Relaxed surfaces of SeTe3Zn4 (I-42m)

Miller indices refer to the conventional cell with roughly a = 6.0 Å, c = 11.9 Å. A slab's termination, or an adsorbate's site, needn't be the most stable one. Unless it was free, the lattice is the bulk crystal's, which may come from another functional.

A (110) slab (3 Se, 9 Te and 12 Zn atoms), relaxed in r2SCAN+rVV10 with the first 8 atoms held:
24
Lattice="7.3092 0 0 -2.4284 6.894 0 0 0 24.9212" pbc="T T F"
Te 0 0 11.353
Zn 0.107 2.637 11.353
Se 2.44 3.447 11.353
Zn 2.429 5.917 11.353
Zn 3.613 2.617 13.363
Te 3.655 0 13.465
Te -1.214 3.447 13.465
Zn -1.256 6.064 13.568
Te 2.567 3.357 6.94
Se -2.348 6.837 7.041
Zn 0.333 2.25 7.616
Zn 2.87 5.832 7.616
Zn -1.28 6.081 9.092
Te 3.631 0.018 9.251
Zn 3.557 2.656 9.275
Te 6.07 3.463 9.251
Te 2.397 3.478 15.512
Se 7.276 0.024 15.555
Zn -0.068 2.516 15.679
Zn 2.485 6.122 15.679
Zn -0.935 5.837 17.074
Zn 3.989 2.351 17.172
Te -1.117 3.405 17.912
Te 1.298 6.816 17.912

A (102) slab (5 Se, 15 Te and 20 Zn atoms), relaxed in r2SCAN+rVV10:
40
Lattice="5.9729 0 0 0 16.8834 0 0 0 22.8818" pbc="T T F"
Te 2.993 2.046 6.985
Te 3.061 6.404 6.986
Te 3.001 14.774 6.986
Se 3.017 10.543 7.191
Zn 1.847 4.25 7.662
Zn 1.849 8.537 7.742
Zn 1.913 12.575 7.759
Zn 1.701 16.849 7.792
Zn 4.416 2.003 9.193
Zn 4.374 14.858 9.218
Te 5.848 4.221 9.307
Zn 4.256 6.332 9.325
Zn 4.289 10.568 9.263
Te 5.852 12.679 9.333
Se 5.842 16.862 9.347
Te 5.85 8.442 9.384
Zn 1.307 0.003 11.359
Te 2.902 2.104 11.37
Zn 1.46 4.311 11.397
Se 2.903 6.329 11.441
Te 2.899 14.77 11.441
Zn 1.46 8.346 11.485
Te 2.902 10.553 11.512
Zn 1.307 12.654 11.523
Te 5.85 4.216 13.498
Se 5.842 12.679 13.534
Te 5.852 16.862 13.549
Zn 4.289 2.09 13.619
Zn 4.256 6.326 13.557
Te 5.848 8.436 13.575
Zn 4.416 10.654 13.688
Zn 4.374 14.683 13.664
Zn 1.913 0.082 15.123
Zn 1.849 4.12 15.14
Zn 1.701 12.692 15.089
Zn 1.847 8.408 15.22
Se 3.017 2.114 15.691
Te 3.061 6.254 15.896
Te 2.993 10.612 15.897
Te 3.001 14.767 15.896

A (001) slab (3 Se, 9 Te and 12 Zn atoms), relaxed in r2SCAN+rVV10 with the first 14 atoms held:
24
Lattice="5.9729 0 0 0 5.9729 0 0 0 32.1566" pbc="T T F"
Te 2.986 0 11.549
Te 0 2.986 11.549
Zn 4.407 1.566 13.096
Zn 1.566 4.407 13.096
Te 0 0 14.532
Se 2.986 2.986 14.532
Zn 1.566 1.566 15.969
Zn 4.407 4.407 15.969
Te 2.986 0 17.515
Te 0 2.986 17.515
Zn 4.552 1.421 19.061
Zn 1.421 4.552 19.061
Se 0 0 20.498
Te 2.986 2.986 20.498
Te 3.154 2.819 8.394
Zn 1.433 4.54 8.393
Se 5.814 0.159 8.563
Zn 1.44 1.446 9.978
Zn 4.527 4.533 9.978
Zn 1.428 1.42 21.959
Zn 4.553 4.544 21.959
Te 3.204 0.217 23.567
Te 5.756 2.769 23.567
Zn 1.571 4.402 23.669

A (103) slab (8 Se, 24 Te and 32 Zn atoms), relaxed in r2SCAN+rVV10 with the first 22 atoms held:
64
Lattice="11.1703 0 0 3.1937 11.5109 0 0 0 27.5013" pbc="T T F"
Zn 3.876 3.498 11.676
Zn 5.472 9.254 11.676
Te 5.577 1.552 12.095
Te 7.174 7.307 12.095
Zn 7.961 2.515 12.595
Zn 9.558 8.271 12.595
Te 9.566 0.445 12.923
Te 11.162 6.201 12.923
Zn 0.837 1.393 13.251
Zn 2.434 7.148 13.251
Te 3.98 5.094 13.751
Te 5.577 10.85 13.751
Zn 4.845 0.13 14.17
Zn 6.442 5.886 14.17
Se 7.969 3.988 14.578
Se 9.566 9.743 14.578
Zn 10.255 4.828 14.987
Zn 11.852 10.583 14.987
Te 11.957 2.881 15.406
Te 13.554 8.636 15.406
Zn 3.171 3.844 15.905
Zn 4.767 9.6 15.905
Te 2.323 2.433 6.826
Se 6.292 1.197 7.898
Se 8.095 6.846 7.895
Zn 4.492 2.779 7.97
Te 10.338 0.088 8.532
Te 12.015 5.788 8.529
Zn 7.137 8.785 8.554
Zn 8.398 1.722 8.845
Zn 10.187 7.491 8.948
Zn 1.286 1.574 8.95
Te 4.808 4.883 9.58
Te 6.207 10.766 9.63
Zn 2.898 6.641 9.743
Zn 5.547 0.087 9.908
Zn 7.258 5.753 9.971
Te 8.836 3.733 10.441
Te 10.365 9.563 10.46
Zn 12.875 10.453 10.747
Zn 11.331 4.596 10.793
Se 1.596 2.634 11.232
Se 3.154 8.462 11.287
Te 6.39 7.545 16.235
Te 4.781 1.759 16.251
Zn 7.177 2.774 16.642
Zn 8.8 8.607 16.656
Te 10.369 6.48 17.022
Te 8.783 0.659 17.076
Zn 12.846 7.206 17.508
Zn 11.269 1.528 17.555
Se 4.974 11.193 17.78
Se 3.195 5.293 17.9
Zn 5.588 5.709 17.862
Zn 4.336 0.636 18.625
Zn 9.545 4.645 18.616
Zn 11.077 10.36 18.694
Zn 3.412 10.01 18.92
Te 7.097 4.015 18.969
Te 8.629 9.797 18.954
Zn 2.499 3.498 19.476
Te 11.146 2.985 19.718
Te 12.744 8.649 19.781
Te 4.023 1.981 20.715
